Relaxed structures from a DFT study of these cases:
- a 2-atom W cluster on α-cristobalite SiO2(101) with 4.9 Si-CH3 per nm²
- a single W adatom on α-cristobalite SiO2(101) with 4.9 Si-CH3 per nm²
- a 3-atom W cluster on α-cristobalite SiO2(101) with 4.9 Si-CH3 per nm²
- a 4-atom W cluster on α-cristobalite SiO2(101) with 4.9 Si-CH3 per nm²
- a 5-atom W cluster on α-cristobalite SiO2(101) with 4.9 Si-CH3 per nm²
- a 6-atom W cluster on α-cristobalite SiO2(101) with 4.9 Si-CH3 per nm²

They can include metastable forms and reference structures, such as a clean host or a free molecule. Learned potentials proposed many of the starting structures, and made any amorphous part.

A slab (C8H32O56Si32W5, net moment 2 μB), relaxed in r2SCAN+rVV10 with the first 40 atoms held:
133
Lattice="12.8567 0 0 -2.0524 12.6918 0 0 0 27.8" pbc="T T F"
H 7.08 2.814 2
H 3.353 5.987 2
H -0.375 9.16 2
H 8.755 12.333 2
H 1.73 0.184 2.474
H 10.859 3.357 2.474
H 7.132 6.53 2.474
H 3.405 9.703 2.474
O 5.86 1.102 3.332
O 2.133 4.275 3.332
O 11.262 7.448 3.332
O 7.535 10.621 3.332
Si 6.589 2.542 3.355
Si 2.862 5.715 3.355
Si -0.866 8.888 3.355
Si 8.264 12.061 3.355
Si 2.254 0.294 3.843
O 9.266 0.518 3.774
Si 11.383 3.467 3.843
O 5.539 3.691 3.774
Si 7.656 6.64 3.843
O 1.812 6.864 3.774
Si 3.929 9.813 3.843
O 10.942 10.037 3.774
O 0 2.816 3.898
O 9.129 5.989 3.898
O 5.402 9.162 3.898
O 1.675 12.335 3.898
Si 5.232 0.017 4.345
O 2.383 1.84 4.29
Si 1.505 3.19 4.345
O 11.512 5.013 4.29
Si 10.634 6.363 4.345
O 7.785 8.186 4.29
Si 6.907 9.536 4.345
O 4.058 11.359 4.29
O 7.806 2.577 4.414
O 4.078 5.75 4.414
O 0.351 8.923 4.414
O 9.48 12.096 4.414
Si 9.103 1.717 4.844
Si 5.376 4.901 4.847
Si 1.646 8.064 4.849
Si 10.775 11.239 4.845
O 10.406 2.674 4.866
O 6.689 5.839 4.867
O 2.952 9.016 4.868
O -0.774 12.19 4.864
O 5.305 0.599 5.839
O 1.568 3.827 5.828
O 10.655 6.978 5.839
O 6.956 10.215 5.811
O 8.885 1.124 6.324
O 1.445 7.465 6.344
O 10.554 10.646 6.327
O 5.164 4.404 6.38
Si 1.068 3.531 7.33
O 5.931 8.334 7.255
Si 6.508 9.853 7.317
Si 4.815 0.394 7.359
O 0.318 2.11 7.353
Si 10.246 6.734 7.378
O 9.602 5.264 7.539
O 1.944 11.709 7.522
O 3.87 1.654 7.679
O 3.679 7.109 7.719
O -0.144 10.138 7.745
O 11.055 0.618 7.754
Si 9.564 1.23 7.785
O 7.332 3.929 7.79
Si 5.84 4.506 7.833
O 0.045 4.705 7.768
Si 2.176 7.664 7.771
Si -1.613 10.799 7.78
O 5.394 10.907 7.845
O 9.183 7.841 7.855
O 2.238 9.202 8.22
O -1.458 12.348 8.22
Si 12.526 0.988 8.333
O 9.648 2.77 8.278
O 11.569 6.885 8.311
O 7.759 9.967 8.332
O 6.078 0.404 8.362
O 2.294 3.563 8.378
Si 8.823 4.155 8.43
Si 5.123 7.474 8.385
Si 1.294 10.514 8.402
O 5.836 5.979 8.557
O 8.672 0.381 8.818
Si -0.096 5.921 8.822
Si 3.565 2.692 8.892
O 4.912 3.687 8.927
O 1.323 6.782 8.886
Si 9.01 9.091 8.888
O 10.336 10.026 8.864
Si 5.268 12.176 8.872
H 5.895 9.3 9.841
C 5.202 8.465 9.933
C 12.421 1.567 10.078
H 2.696 0.838 10.154
H 11.659 2.344 10.163
C 8.639 4.627 10.197
H 4.211 8.854 10.173
C 1.118 10.854 10.204
H 8.127 5.586 10.301
C 3.305 1.708 10.414
H 0.508 1.974 10.444
H 0.219 11.434 10.417
H 11.606 4.614 10.506
C -0.417 5.319 10.529
C 8.746 8.522 10.614
H 1.968 11.388 10.63
C 5.01 11.739 10.639
H 12.131 0.744 10.736
H 8.017 3.883 10.704
H 9.584 4.69 10.737
W 4.602 5.135 10.658
H 7.877 7.87 10.717
H 1.03 9.897 10.727
H 4.265 1.355 10.798
H 5.504 7.847 10.782
H 4.164 11.074 10.807
W 2.51 6.086 10.914
H 0.432 4.762 10.966
H 9.624 7.974 10.963
H 5.895 11.267 11.069
H 2.832 2.272 11.215
H -0.668 6.127 11.219
H 4.829 12.665 11.191
H 8.602 9.373 11.283
W 3.79 6.862 12.836
W 5.363 4.974 12.877
W 3.005 4.713 12.996

A slab (C8H32O56Si32W5, net moment 2 μB), relaxed in PBEsol with the first 40 atoms held:
133
Lattice="12.8567 0 0 -2.0524 12.6918 0 0 0 27.8" pbc="T T F"
H 7.08 2.814 2
H 3.353 5.987 2
H -0.375 9.16 2
H 8.755 12.333 2
H 1.73 0.184 2.474
H 10.859 3.357 2.474
H 7.132 6.53 2.474
H 3.405 9.703 2.474
O 5.86 1.102 3.332
O 2.133 4.275 3.332
O 11.262 7.448 3.332
O 7.535 10.621 3.332
Si 6.589 2.542 3.355
Si 2.862 5.715 3.355
Si -0.866 8.888 3.355
Si 8.264 12.061 3.355
Si 2.254 0.294 3.843
O 9.266 0.518 3.774
Si 11.383 3.467 3.843
O 5.539 3.691 3.774
Si 7.656 6.64 3.843
O 1.812 6.864 3.774
Si 3.929 9.813 3.843
O 10.942 10.037 3.774
O 0 2.816 3.898
O 9.129 5.989 3.898
O 5.402 9.162 3.898
O 1.675 12.335 3.898
Si 5.232 0.017 4.345
O 2.383 1.84 4.29
Si 1.505 3.19 4.345
O 11.512 5.013 4.29
Si 10.634 6.363 4.345
O 7.785 8.186 4.29
Si 6.907 9.536 4.345
O 4.058 11.359 4.29
O 7.806 2.577 4.414
O 4.078 5.75 4.414
O 0.351 8.923 4.414
O 9.48 12.096 4.414
Si 9.107 1.717 4.855
O 10.413 2.677 4.882
Si 5.38 4.901 4.858
O 6.697 5.84 4.884
Si 1.649 8.063 4.86
O 2.958 9.018 4.884
Si 10.778 11.238 4.858
O -0.768 12.192 4.881
O 1.567 3.815 5.843
O 6.949 10.19 5.833
O 5.297 0.599 5.85
O 10.656 6.97 5.851
O 8.886 1.128 6.344
O 10.555 10.65 6.35
O 5.169 4.409 6.401
O 1.438 7.471 6.365
O 5.928 8.308 7.315
Si 6.498 9.836 7.349
Si 4.795 0.392 7.375
O 0.28 2.12 7.391
Si 1.058 3.532 7.354
Si 10.245 6.743 7.399
O 1.912 11.706 7.526
O 9.59 5.275 7.581
O 3.847 1.655 7.707
O 3.675 7.106 7.741
O 11.044 0.594 7.806
Si 9.558 1.234 7.818
O 7.336 3.921 7.839
O 0.041 4.725 7.779
Si 2.171 7.676 7.799
O -0.158 10.118 7.808
Si -1.622 10.808 7.817
Si 5.84 4.502 7.865
O 9.182 7.865 7.861
O 5.379 10.902 7.866
O 9.666 2.776 8.319
O 11.566 6.905 8.344
O 2.246 9.214 8.263
O -1.444 12.362 8.258
O 6.053 0.398 8.394
Si 12.514 0.992 8.39
O 2.277 3.565 8.419
O 7.741 9.976 8.383
Si 1.285 10.524 8.449
Si 8.828 4.161 8.49
Si 5.1 7.475 8.466
O 5.821 5.965 8.637
O 8.651 0.396 8.856
Si 3.55 2.688 8.94
Si -0.105 5.923 8.861
O 1.32 6.796 8.931
Si 9.002 9.093 8.927
O 10.317 10.055 8.916
Si 5.253 12.17 8.904
O 4.911 3.677 8.961
H 5.904 9.324 9.899
C 5.203 8.483 10.004
C 12.42 1.546 10.146
H 2.664 0.859 10.267
H 11.64 2.315 10.257
C 8.675 4.61 10.269
H 4.205 8.867 10.262
C 1.151 10.886 10.253
H 7.9 5.379 10.429
C 3.317 1.722 10.481
H 0.516 1.963 10.508
H 0.238 11.453 10.485
H 11.631 4.569 10.565
W 4.609 5.156 10.628
C -0.425 5.327 10.573
H 2.009 11.453 10.641
H 9.616 4.984 10.7
H 7.903 7.804 10.743
C 8.751 8.499 10.65
C 4.997 11.737 10.677
H 12.15 0.697 10.794
H 4.295 1.346 10.823
H 8.366 3.721 10.843
H 1.105 9.928 10.798
H 4.147 11.061 10.842
W 2.52 6.13 10.897
H 5.513 7.844 10.853
H 0.467 4.832 11.033
H 9.658 7.981 11.001
H 5.891 11.264 11.108
H -0.72 6.147 11.246
H 4.811 12.67 11.233
H 2.904 2.327 11.303
H 8.568 9.345 11.329
W 3.819 6.874 12.831
W 2.978 4.74 12.949
W 5.35 4.948 12.851

A slab (C8H32O56Si32W5, net moment 2 μB), relaxed in rev-vdW-DF2 with the first 40 atoms held:
133
Lattice="12.8567 0 0 -2.0524 12.6918 0 0 0 27.8" pbc="T T F"
H 7.08 2.814 2
H 3.353 5.987 2
H -0.375 9.16 2
H 8.755 12.333 2
H 1.73 0.184 2.474
H 10.859 3.357 2.474
H 7.132 6.53 2.474
H 3.405 9.703 2.474
O 5.86 1.102 3.332
O 2.133 4.275 3.332
O 11.262 7.448 3.332
O 7.535 10.621 3.332
Si 6.589 2.542 3.355
Si 2.862 5.715 3.355
Si -0.866 8.888 3.355
Si 8.264 12.061 3.355
Si 2.254 0.294 3.843
O 9.266 0.518 3.774
Si 11.383 3.467 3.843
O 5.539 3.691 3.774
Si 7.656 6.64 3.843
O 1.812 6.864 3.774
Si 3.929 9.813 3.843
O 10.942 10.037 3.774
O 0 2.816 3.898
O 9.129 5.989 3.898
O 5.402 9.162 3.898
O 1.675 12.335 3.898
Si 5.232 0.017 4.345
O 2.383 1.84 4.29
Si 1.505 3.19 4.345
O 11.512 5.013 4.29
Si 10.634 6.363 4.345
O 7.785 8.186 4.29
Si 6.907 9.536 4.345
O 4.058 11.359 4.29
O 7.806 2.577 4.414
O 4.078 5.75 4.414
O 0.351 8.923 4.414
O 9.48 12.096 4.414
Si 9.104 1.714 4.861
O 10.414 2.675 4.892
Si 5.378 4.897 4.865
O 6.697 5.84 4.894
Si 1.647 8.059 4.868
O 2.959 9.017 4.894
Si 10.776 11.235 4.863
O -0.766 12.191 4.891
O 1.57 3.825 5.843
O 10.66 6.988 5.847
O 6.953 10.217 5.826
O 5.304 0.605 5.851
O 8.875 1.111 6.347
O 10.546 10.63 6.35
O 5.152 4.386 6.403
O 1.434 7.448 6.369
Si 1.041 3.543 7.349
O 5.893 8.341 7.281
Si 6.479 9.868 7.339
Si 4.785 0.4 7.372
O 0.276 2.119 7.381
Si 10.215 6.75 7.388
O 9.546 5.279 7.536
O 1.918 11.699 7.529
O 3.815 1.659 7.682
O 11.046 0.566 7.795
Si 9.564 1.226 7.816
O 7.321 3.859 7.834
O 0.01 4.734 7.76
O 3.666 7.049 7.772
Si 2.164 7.643 7.811
O 9.143 7.874 7.842
O -0.152 10.089 7.793
Si -1.616 10.789 7.812
Si 5.836 4.484 7.865
O 5.357 10.936 7.859
O -1.424 12.349 8.239
O 9.697 2.779 8.292
O 2.267 9.193 8.251
O 6.033 0.433 8.411
Si 12.52 0.975 8.375
O 2.253 3.583 8.432
O 11.521 6.903 8.361
Si 5.116 7.458 8.432
O 7.717 9.991 8.389
Si 1.295 10.499 8.44
Si 8.82 4.147 8.46
O 5.873 5.97 8.588
O 8.645 0.416 8.873
Si 3.528 2.686 8.925
Si -0.139 5.92 8.864
O 1.291 6.79 8.948
Si 8.981 9.099 8.923
O 10.311 10.049 8.917
Si 5.237 12.197 8.914
O 4.887 3.685 8.973
H 5.894 9.294 9.896
C 5.199 8.45 9.991
C 12.411 1.514 10.143
H 2.651 0.833 10.221
C 8.658 4.614 10.241
H 4.201 8.834 10.243
H 11.607 2.254 10.264
C 1.135 10.838 10.254
H 7.875 5.375 10.384
C 3.288 1.698 10.46
H 0.488 1.957 10.514
H 11.575 4.515 10.505
H 0.215 11.393 10.483
C -0.485 5.271 10.558
C 8.735 8.482 10.645
H 9.586 5.005 10.677
W 4.606 5.112 10.729
H 7.909 7.762 10.724
H 1.982 11.4 10.667
C 4.984 11.747 10.689
H 12.168 0.649 10.779
H 4.263 1.329 10.813
H 8.354 3.728 10.822
H 5.513 7.821 10.838
H 1.086 9.87 10.781
H 4.147 11.057 10.852
H 0.395 4.767 11.009
W 2.528 6.119 11.006
H 9.655 7.988 10.996
H 5.888 11.289 11.116
H -0.8 6.066 11.25
H 4.782 12.674 11.249
H 2.844 2.278 11.279
H 8.523 9.315 11.332
W 5.356 4.876 12.958
W 3.843 6.841 12.956
W 2.961 4.712 13.06

A slab (C8H32O56Si32W6), relaxed in r2SCAN+rVV10 with the first 40 atoms held:
134
Lattice="12.8567 0 0 -2.0524 12.6918 0 0 0 27.8" pbc="T T F"
H 7.08 2.814 2
H 3.353 5.987 2
H -0.375 9.16 2
H 8.755 12.333 2
H 1.73 0.184 2.474
H 10.859 3.357 2.474
H 7.132 6.53 2.474
H 3.405 9.703 2.474
O 5.86 1.102 3.332
O 2.133 4.275 3.332
O 11.262 7.448 3.332
O 7.535 10.621 3.332
Si 6.589 2.542 3.355
Si 2.862 5.715 3.355
Si -0.866 8.888 3.355
Si 8.264 12.061 3.355
Si 2.254 0.294 3.843
O 9.266 0.518 3.774
Si 11.383 3.467 3.843
O 5.539 3.691 3.774
Si 7.656 6.64 3.843
O 1.812 6.864 3.774
Si 3.929 9.813 3.843
O 10.942 10.037 3.774
O 0 2.816 3.898
O 9.129 5.989 3.898
O 5.402 9.162 3.898
O 1.675 12.335 3.898
Si 5.232 0.017 4.345
O 2.383 1.84 4.29
Si 1.505 3.19 4.345
O 11.512 5.013 4.29
Si 10.634 6.363 4.345
O 7.785 8.186 4.29
Si 6.907 9.536 4.345
O 4.058 11.359 4.29
O 7.806 2.577 4.414
O 4.078 5.75 4.414
O 0.351 8.923 4.414
O 9.48 12.096 4.414
Si 5.374 4.895 4.837
Si 1.648 8.068 4.841
Si 10.777 11.237 4.836
Si 9.102 1.715 4.86
O 10.408 2.669 4.867
O 6.68 5.845 4.865
O 2.954 9.02 4.864
O -0.775 12.192 4.866
O 5.258 0.65 5.832
O 1.561 3.81 5.841
O 10.663 7.018 5.83
O 6.993 10.125 5.839
O 5.141 4.296 6.311
O 1.435 7.484 6.325
O 10.551 10.62 6.304
O 8.922 1.138 6.372
Si 4.715 0.431 7.333
Si 1.006 3.587 7.34
O 9.339 5.361 7.317
Si 10.123 6.776 7.333
Si 6.436 9.951 7.335
O 0.213 2.177 7.362
O 1.914 11.7 7.413
O 5.597 8.585 7.477
O 5.463 11.219 7.588
O 3.717 1.623 7.749
O -0.003 4.78 7.731
O 7.236 3.812 7.822
Si 5.781 4.513 7.773
O 3.536 6.978 7.835
Si 2.077 7.666 7.795
O 9.107 7.946 7.796
O -0.173 10.127 7.788
Si -1.635 10.807 7.758
Si 9.547 1.365 7.852
O 10.996 0.674 7.972
O 5.978 6.078 8.133
O -1.468 12.378 8.11
O 9.653 2.933 8.193
O 2.253 9.226 8.204
Si 12.543 1.011 8.348
Si 8.715 4.252 8.316
O 5.955 0.482 8.379
O 2.187 3.586 8.449
O 11.329 6.769 8.41
Si 5.017 7.369 8.382
O 7.634 10.004 8.417
Si 1.296 10.533 8.357
O 4.795 3.826 8.843
O 1.087 6.951 8.845
O 10.259 10.11 8.84
Si 5.173 12.264 8.778
O 8.537 0.6 8.937
Si 3.544 2.792 8.871
Si -0.192 5.947 8.853
Si 8.947 9.155 8.883
H 8.294 6.053 9.916
C 8.587 5.006 10.013
C -0.165 1.502 10.126
C 1.164 11.056 10.12
C 4.939 7.755 10.182
H 4.141 10.628 10.202
H 0.309 11.726 10.24
H 11.947 2.32 10.287
H 0.822 1.867 10.403
H 4.058 8.357 10.41
C 4.934 11.366 10.361
H 5.812 8.296 10.547
H 2.05 11.577 10.486
C 3.488 2.125 10.584
H 7.757 4.54 10.587
H 9.548 5.002 10.557
C -0.34 5.287 10.556
C 8.773 8.612 10.63
H 5.839 10.824 10.65
H 12.46 0.58 10.709
H 2.857 1.244 10.692
H 11.723 4.545 10.685
H 4.857 6.824 10.748
H 0.6 4.811 10.849
H 7.906 7.979 10.818
H 0.991 10.188 10.761
H 4.508 1.846 10.869
H 9.666 8.07 10.952
W 8.854 0.949 11.167
H 4.646 12 11.207
H 3.147 2.884 11.293
H -0.531 6.094 11.269
H 8.679 9.505 11.256
W 10.941 1.548 12.028
W 8.937 3.252 11.966
W 7.659 1.696 13.288
W 9.557 0.415 13.86
W 10.086 2.691 14.059

A slab (C8H32O56Si32W6, net moment 2 μB), relaxed in r2SCAN+rVV10 with the first 40 atoms held:
134
Lattice="12.8567 0 0 -2.0524 12.6918 0 0 0 27.8" pbc="T T F"
H 7.08 2.814 2
H 3.353 5.987 2
H -0.375 9.16 2
H 8.755 12.333 2
H 1.73 0.184 2.474
H 10.859 3.357 2.474
H 7.132 6.53 2.474
H 3.405 9.703 2.474
O 5.86 1.102 3.332
O 2.133 4.275 3.332
O 11.262 7.448 3.332
O 7.535 10.621 3.332
Si 6.589 2.542 3.355
Si 2.862 5.715 3.355
Si -0.866 8.888 3.355
Si 8.264 12.061 3.355
Si 2.254 0.294 3.843
O 9.266 0.518 3.774
Si 11.383 3.467 3.843
O 5.539 3.691 3.774
Si 7.656 6.64 3.843
O 1.812 6.864 3.774
Si 3.929 9.813 3.843
O 10.942 10.037 3.774
O 0 2.816 3.898
O 9.129 5.989 3.898
O 5.402 9.162 3.898
O 1.675 12.335 3.898
Si 5.232 0.017 4.345
O 2.383 1.84 4.29
Si 1.505 3.19 4.345
O 11.512 5.013 4.29
Si 10.634 6.363 4.345
O 7.785 8.186 4.29
Si 6.907 9.536 4.345
O 4.058 11.359 4.29
O 7.806 2.577 4.414
O 4.078 5.75 4.414
O 0.351 8.923 4.414
O 9.48 12.096 4.414
Si 9.103 1.721 4.84
Si 5.375 4.892 4.838
Si 10.777 11.241 4.837
O 10.409 2.674 4.864
O 6.68 5.846 4.866
Si 1.647 8.061 4.86
O 2.953 9.015 4.867
O -0.774 12.191 4.865
O 5.258 0.659 5.836
O 1.596 3.777 5.838
O 10.656 6.998 5.829
O 6.962 10.17 5.837
O 8.89 1.134 6.321
O 5.151 4.289 6.313
O 10.551 10.639 6.311
O 1.464 7.483 6.372
Si 4.733 0.413 7.344
Si 1.042 3.599 7.335
Si 10.126 6.775 7.334
O 5.638 8.497 7.315
Si 6.412 9.92 7.333
O 1.915 11.679 7.349
O 9.389 5.346 7.424
O 0.214 2.228 7.481
O 0.063 4.86 7.586
O 11.006 0.627 7.814
Si 9.544 1.31 7.786
O 3.708 1.574 7.81
O 7.29 3.787 7.781
Si 5.825 4.46 7.768
O 9.12 7.958 7.754
O -0.209 10.152 7.824
Si -1.666 10.851 7.775
O 5.388 11.09 7.757
Si 2.09 7.681 7.853
O 3.549 7.012 7.957
O -1.465 12.413 8.14
O 9.71 2.868 8.203
O 5.984 6.025 8.154
O 2.192 9.241 8.237
Si 5.094 7.364 8.331
Si 1.268 10.573 8.336
O 5.949 0.421 8.41
Si 12.482 1.012 8.38
O 2.246 3.656 8.411
Si 8.759 4.179 8.36
O 11.378 6.84 8.361
O 7.592 9.92 8.442
O 8.567 0.578 8.834
O 4.87 3.739 8.842
Si -0.232 5.907 8.776
O 10.201 10.163 8.839
Si 3.55 2.795 8.884
O 1.102 6.898 8.943
Si 8.949 9.13 8.874
Si 5.224 12.282 8.86
H 0.976 12.366 9.999
H 11.627 4.183 10.1
C 8.618 4.688 10.126
C 5.216 7.959 10.078
H 4.533 8.83 10.137
C 1.156 11.29 10.052
C 12.385 1.392 10.181
H 7.772 5.369 10.247
C -0.534 4.994 10.338
H 11.486 1.968 10.411
H 6.218 8.268 10.375
H 9.509 5.19 10.504
H 0.384 1.955 10.553
C 3.356 2.257 10.63
C 8.886 8.468 10.588
H 0.273 10.87 10.577
H 2.106 11.193 10.627
C 5.092 11.67 10.583
H 12.326 0.456 10.742
H 0.374 4.537 10.745
H 4.868 7.096 10.7
H 8.25 7.591 10.695
H 2.491 1.617 10.802
H 8.428 3.814 10.754
H 4.267 10.974 10.766
H 9.903 8.188 10.881
H 6.02 11.164 10.863
H 4.247 1.725 10.971
H 11.886 5.611 11.126
W 1.49 7.195 11.207
H 3.241 3.148 11.254
H 8.547 9.23 11.294
H 4.96 12.507 11.273
W 1.483 9.505 11.906
W 3.536 8.182 12.039
W 0.367 7.487 13.356
W 2.628 6.735 13.731
W 2.027 9.03 14.215

A slab (C8H32O56Si32W6, net moment 2 μB), relaxed in r2SCAN+rVV10 with the first 40 atoms held:
134
Lattice="12.8567 0 0 -2.0524 12.6918 0 0 0 27.8" pbc="T T F"
H 7.08 2.814 2
H 3.353 5.987 2
H -0.375 9.16 2
H 8.755 12.333 2
H 1.73 0.184 2.474
H 10.859 3.357 2.474
H 7.132 6.53 2.474
H 3.405 9.703 2.474
O 5.86 1.102 3.332
O 2.133 4.275 3.332
O 11.262 7.448 3.332
O 7.535 10.621 3.332
Si 6.589 2.542 3.355
Si 2.862 5.715 3.355
Si -0.866 8.888 3.355
Si 8.264 12.061 3.355
Si 2.254 0.294 3.843
O 9.266 0.518 3.774
Si 11.383 3.467 3.843
O 5.539 3.691 3.774
Si 7.656 6.64 3.843
O 1.812 6.864 3.774
Si 3.929 9.813 3.843
O 10.942 10.037 3.774
O 0 2.816 3.898
O 9.129 5.989 3.898
O 5.402 9.162 3.898
O 1.675 12.335 3.898
Si 5.232 0.017 4.345
O 2.383 1.84 4.29
Si 1.505 3.19 4.345
O 11.512 5.013 4.29
Si 10.634 6.363 4.345
O 7.785 8.186 4.29
Si 6.907 9.536 4.345
O 4.058 11.359 4.29
O 7.806 2.577 4.414
O 4.078 5.75 4.414
O 0.351 8.923 4.414
O 9.48 12.096 4.414
Si 5.375 4.895 4.837
Si 1.648 8.068 4.84
Si 10.777 11.238 4.837
Si 9.102 1.714 4.861
O 10.407 2.669 4.868
O 6.681 5.845 4.865
O 2.954 9.02 4.864
O -0.775 12.192 4.866
O 5.251 0.654 5.829
O 1.555 3.814 5.841
O 10.664 7.01 5.833
O 6.998 10.127 5.838
O 5.149 4.294 6.311
O 1.435 7.483 6.323
O 10.549 10.632 6.31
O 8.923 1.135 6.373
Si 4.706 0.43 7.328
O 0.206 2.173 7.346
Si 1.002 3.584 7.34
O 9.356 5.347 7.335
Si 10.127 6.769 7.338
Si 6.434 9.94 7.331
O 1.905 11.699 7.407
O 5.601 8.569 7.454
O 5.451 11.2 7.584
O 3.708 1.62 7.747
O -0.009 4.771 7.748
O 7.244 3.812 7.828
Si 5.786 4.508 7.776
O 3.538 6.977 7.83
Si 2.079 7.668 7.792
O 9.103 7.936 7.79
O -0.18 10.131 7.792
Si -1.642 10.81 7.768
Si 9.536 1.341 7.861
O 10.992 0.666 7.984
O 5.979 6.072 8.138
O -1.479 12.379 8.141
O 9.649 2.905 8.226
O 2.249 9.229 8.197
Si 12.537 1.02 8.349
Si 8.726 4.236 8.325
O 5.952 0.48 8.364
O 2.184 3.58 8.447
O 11.336 6.775 8.411
Si 5.02 7.365 8.374
O 7.625 9.989 8.419
Si 1.291 10.534 8.358
O 4.795 3.819 8.838
O 1.093 6.95 8.842
O 10.25 10.1 8.841
Si 5.16 12.252 8.767
O 8.522 0.578 8.937
Si 3.542 2.787 8.874
Si -0.188 5.952 8.86
Si 8.941 9.141 8.881
C -0.122 1.572 10.111
C 8.605 4.904 10.052
H 8.097 5.871 10.057
C 1.157 11.054 10.122
C 4.946 7.771 10.17
H 4.079 10.656 10.187
H 0.294 11.713 10.244
H 0.875 1.959 10.318
H 12.023 2.41 10.302
H 4.067 8.378 10.396
C 4.89 11.371 10.352
H 9.589 5.049 10.52
H 5.822 8.313 10.525
H 2.034 11.587 10.491
C 3.485 2.125 10.588
H 7.91 4.214 10.608
C -0.329 5.327 10.577
C 8.773 8.575 10.62
H 5.78 10.807 10.643
H 12.577 0.675 10.746
H 2.863 1.238 10.698
H 11.746 4.577 10.734
H 4.863 6.845 10.746
H 7.91 7.934 10.795
H 0.996 10.183 10.761
H 4.504 1.859 10.889
H 0.615 4.869 10.882
H 9.669 8.034 10.932
W 8.695 0.991 11.238
H 4.604 12.005 11.203
H 3.131 2.883 11.291
H -0.524 6.151 11.268
H 8.676 9.457 11.261
W 10.921 1.538 11.95
W 9.161 3.237 12.013
W 9.194 0.011 13.425
W 7.947 2.055 13.716
W 10.308 2 14.246

A slab (C8H32O56Si32W6), relaxed in r2SCAN+rVV10 with the first 40 atoms held:
134
Lattice="12.8567 0 0 -2.0524 12.6918 0 0 0 27.8" pbc="T T F"
H 7.08 2.814 2
H 3.353 5.987 2
H -0.375 9.16 2
H 8.755 12.333 2
H 1.73 0.184 2.474
H 10.859 3.357 2.474
H 7.132 6.53 2.474
H 3.405 9.703 2.474
O 5.86 1.102 3.332
O 2.133 4.275 3.332
O 11.262 7.448 3.332
O 7.535 10.621 3.332
Si 6.589 2.542 3.355
Si 2.862 5.715 3.355
Si -0.866 8.888 3.355
Si 8.264 12.061 3.355
Si 2.254 0.294 3.843
O 9.266 0.518 3.774
Si 11.383 3.467 3.843
O 5.539 3.691 3.774
Si 7.656 6.64 3.843
O 1.812 6.864 3.774
Si 3.929 9.813 3.843
O 10.942 10.037 3.774
O 0 2.816 3.898
O 9.129 5.989 3.898
O 5.402 9.162 3.898
O 1.675 12.335 3.898
Si 5.232 0.017 4.345
O 2.383 1.84 4.29
Si 1.505 3.19 4.345
O 11.512 5.013 4.29
Si 10.634 6.363 4.345
O 7.785 8.186 4.29
Si 6.907 9.536 4.345
O 4.058 11.359 4.29
O 7.806 2.577 4.414
O 4.078 5.75 4.414
O 0.351 8.923 4.414
O 9.48 12.096 4.414
Si 9.102 1.719 4.845
Si 5.379 4.892 4.845
Si 1.649 8.073 4.82
O 10.406 2.672 4.865
O 6.675 5.858 4.865
O 2.953 9.023 4.865
Si 10.779 11.234 4.856
O -0.774 12.19 4.869
O 5.308 0.675 5.822
O 1.485 3.809 5.846
O 10.72 7.005 5.827
O 6.884 10.149 5.833
O 8.899 1.11 6.325
O 5.226 4.274 6.325
O 1.438 7.472 6.298
O 10.625 10.621 6.356
Si 4.918 0.277 7.334
O 2.275 11.463 7.275
Si 1.15 3.499 7.409
O 9.791 5.171 7.43
Si 10.419 6.647 7.371
O 3.837 7.107 7.407
Si 6.642 9.863 7.393
O 0.529 2.002 7.48
O 11.147 0.594 7.616
Si 2.302 7.548 7.64
Si 9.663 1.213 7.746
O 7.5 3.838 7.666
O 6.138 8.361 7.678
O 0.025 10.204 7.7
Si 5.972 4.344 7.758
Si -1.493 10.722 7.792
O 3.805 1.283 7.924
O 9.277 7.676 7.908
O 0.12 4.566 8.046
O 5.547 10.88 7.979
O 8.072 10.069 8.13
O 2.537 3.557 8.246
O 6.196 0.357 8.325
O 9.797 2.731 8.26
Si 8.961 4.116 8.342
O 6.001 5.863 8.312
O -1.1 6.834 8.286
Si 5.169 7.244 8.332
O 2.326 9.05 8.278
Si 1.512 10.459 8.296
Si 12.559 0.924 8.362
O -1.503 12.215 8.376
O 1.627 6.544 8.72
O 8.803 0.384 8.836
O 5.133 3.421 8.779
Si 9.082 9.005 8.802
Si 3.715 2.627 8.851
O 10.592 9.702 8.859
Si 5.394 12.2 8.917
Si 0.047 5.854 9.117
C 1.567 11.291 9.978
H 2.166 12.206 9.973
C 12.278 1.481 10.082
H 11.874 2.494 10.089
C 8.805 4.692 10.081
H 8.168 5.577 10.136
C 4.635 7.588 10.077
H 4.073 8.524 10.165
H 0.563 11.594 10.313
H 4.002 6.745 10.41
H 7.459 8.228 10.391
W -1.062 8.316 10.402
H 9.782 4.955 10.503
C 8.48 8.606 10.491
H 11.566 0.827 10.592
C 3.392 2.217 10.615
H 0.337 1.494 10.673
H 2.545 1.539 10.726
H 8.361 3.917 10.71
H 2.107 10.642 10.71
C 5.127 11.719 10.673
W 1.549 7.488 10.775
H 5.449 7.626 10.802
H 4.356 10.956 10.783
H 9.077 7.837 10.993
H 4.264 1.752 11.08
H 8.463 9.493 11.126
H 6.053 11.311 11.085
H 3.16 3.128 11.172
H 4.846 12.578 11.287
W 0.506 9.56 11.591
W -0.119 5.944 11.663
H 0.651 3.254 12.085
H 11.738 3.407 12.109
C -0.177 3.908 12.371
W 11.488 7.809 12.717
W 0.967 7.829 13.204
H -0.165 3.991 13.467
